Relaxed surfaces of YInNi4 (Cmmm)

Miller indices refer to the conventional cell with roughly a = 5.0 Å, b = 8.8 Å, c = 4.1 Å. A slab's termination, or an adsorbate's site, needn't be the most stable one. Unless it was free, the lattice is the bulk crystal's, which may come from another functional.

A (010) slab (2 In, 8 Ni and 2 Y atoms), relaxed in RPBE with the first 6 atoms held:
12
Lattice="4.1548 0 0 0 5.0553 0 0 0 22.6843" pbc="T T F"
In 2.077 2.528 6.269
Y 0 0 6.698
Ni 0 2.528 8.12
Ni 2.077 1.264 8.676
Ni 2.077 3.791 8.676
Ni 0 0 9.232
In 2.077 0 10.977
Y 0 2.528 10.967
Ni 0 0 12.902
Ni 2.077 1.328 13.13
Ni 2.077 3.728 13.13
Ni 0 2.528 13.554

A (010) slab (2 In, 8 Ni and 2 Y atoms), relaxed in RPBE with the first 6 atoms held:
12
Lattice="4.1548 0 0 0 5.0553 0 0 0 22.6843" pbc="T T F"
Ni 0 2.528 6.645
Ni 2.077 1.328 7.078
Ni 2.077 3.728 7.078
Ni 0 0 7.3
In 2.077 0 9.232
Y 0 2.528 9.232
Ni 0 0 10.876
Ni 2.077 1.258 11.571
Ni 2.077 3.797 11.571
Ni 0 2.528 12.136
Y 0 0 13.463
In 2.077 2.528 13.974

A (010) slab with N added as an adsorbate (4 In, 1 N, 16 Ni and 4 Y atoms), relaxed in RPBE with the first 12 atoms held:
25
Lattice="4.1548 5.0553 0 -4.1548 5.0553 0 0 0 22.6843" pbc="T T F"
Ni 0 2.528 6.645
Ni 0 7.583 6.645
Ni -2.077 3.728 7.078
Ni 2.077 3.728 7.078
Ni -2.077 6.383 7.078
Ni 2.077 6.383 7.078
Ni 0 0 7.3
Ni 0 5.055 7.3
Y 0 2.528 9.232
In -2.077 5.055 9.232
In 2.077 5.055 9.232
Y 0 7.583 9.232
Ni -0.001 5.029 10.971
Ni 0.001 10.085 10.971
Ni 2.077 3.714 11.478
Ni -2.077 3.752 11.476
Ni -2.077 6.292 11.546
Ni 2.077 6.298 11.53
Ni -0.004 2.487 12.116
Ni 0.004 7.542 12.116
Y 0.208 4.994 13.703
Y 3.947 4.994 13.703
In -2.077 2.672 13.882
In -2.077 7.393 14.056
N 2.077 4.469 14.584

A (010) slab with N added as an adsorbate (4 In, 1 N, 16 Ni and 4 Y atoms), relaxed in RPBE with the first 12 atoms held:
25
Lattice="4.1548 5.0553 0 -4.1548 5.0553 0 0 0 22.6843" pbc="T T F"
Ni 0 2.528 6.645
Ni 0 7.583 6.645
Ni -2.077 3.728 7.078
Ni 2.077 3.728 7.078
Ni -2.077 6.383 7.078
Ni 2.077 6.383 7.078
Ni 0 0 7.3
Ni 0 5.055 7.3
Y 0 2.528 9.232
In -2.077 5.055 9.232
In 2.077 5.055 9.232
Y 0 7.583 9.232
Ni -4.143 5.055 10.955
Ni -0.011 5.055 10.955
Ni -2.077 3.778 11.531
Ni 2.077 3.762 11.471
Ni -2.077 6.332 11.531
Ni 2.077 6.349 11.471
Ni 0 2.528 12.135
Ni 0 7.583 12.135
Y 0.034 5.055 13.646
Y 4.121 5.055 13.646
In 2.077 2.571 13.988
In 2.077 7.539 13.988
N 2.077 5.055 14.356
